Relaxed point defects in Hf3Zr2N4 (C2/m)

Each is one defect in a periodic cell, named by the atoms that it adds and removes. Nearby atoms may have rearranged, and its site needn't be the most stable one. Unless it was free, the lattice is the bulk crystal's, which may come from another functional.

One interstitial Be atom (BeHf24N32Zr16), relaxed in r2SCAN with the lattice free:
73
Lattice="3.8833 6.4178 -6.9627 -7.7666 0 13.9254 10.6623 0 -0.0156" pbc="T T T"
Hf 3.899 6.414 -6.957
N 7.786 6.414 -6.313
Hf 11.638 6.414 -5.606
N 10.238 4.808 -4.967
N 4.901 6.414 -4.971
Zr 3.491 4.814 -4.186
Zr 8.827 6.414 -4.189
Zr 5.779 3.217 -2.789
Zr 11.088 4.814 -2.798
Zr 5.752 6.414 -2.795
N 9.668 3.23 -2.009
N 4.341 4.808 -2.016
N 9.678 6.414 -2.012
Hf 8.257 1.609 -1.398
Hf 2.938 3.203 -1.39
Hf 8.258 4.817 -1.41
Hf 2.941 6.414 -1.377
N 6.793 6.414 -0.67
N 1.482 1.609 -0.611
N 6.807 3.209 -0.636
N 1.482 4.805 -0.634
Hf 5.354 1.602 0.002
Hf 0.017 3.205 -0.003
Hf 5.341 4.809 -0.023
Hf 0.018 6.414 -0.011
N 9.213 1.606 0.613
N 3.889 3.202 0.615
N 9.214 4.802 0.59
N 3.88 6.414 0.621
Hf 2.437 1.594 1.389
Hf 7.757 3.208 1.369
Hf 2.438 4.802 1.377
Hf 7.75 6.414 1.363
N 6.354 1.603 1.995
N 1.028 3.181 1.988
N 6.324 4.801 1.985
N 1.039 6.414 1.999
Zr -0.392 1.596 2.777
Zr 4.916 3.194 2.768
Zr -0.352 4.801 2.764
Zr 4.912 6.414 2.758
Be -1.925 6.414 3.479
Zr 7.204 1.596 4.165
Zr 1.896 3.194 4.173
Zr 7.164 4.801 4.178
Zr 1.901 6.414 4.184
N 0.458 1.603 4.946
N 5.774 6.414 4.943
N 5.784 3.181 4.954
N 0.488 4.801 4.957
Hf 4.375 1.594 5.553
Hf -0.945 3.208 5.573
Hf 4.374 4.802 5.565
Hf -0.938 6.414 5.579
N -2.401 1.606 6.329
N 2.924 3.202 6.327
N 2.932 6.414 6.321
N -2.402 4.802 6.351
Hf 1.458 1.602 6.94
Hf -3.867 3.205 6.96
Hf 1.471 4.809 6.965
N 5.33 1.609 7.553
N 0.005 3.209 7.578
N 5.33 4.805 7.576
Hf -1.445 1.609 8.339
Hf 3.874 3.203 8.332
Hf -1.446 4.817 8.351
N 2.441 1.61 8.947
N -2.855 3.229 8.95
Zr -4.235 1.61 9.726
Zr 1.033 3.217 9.731
Zr 3.281 1.61 11.141
N -3.395 1.61 11.92
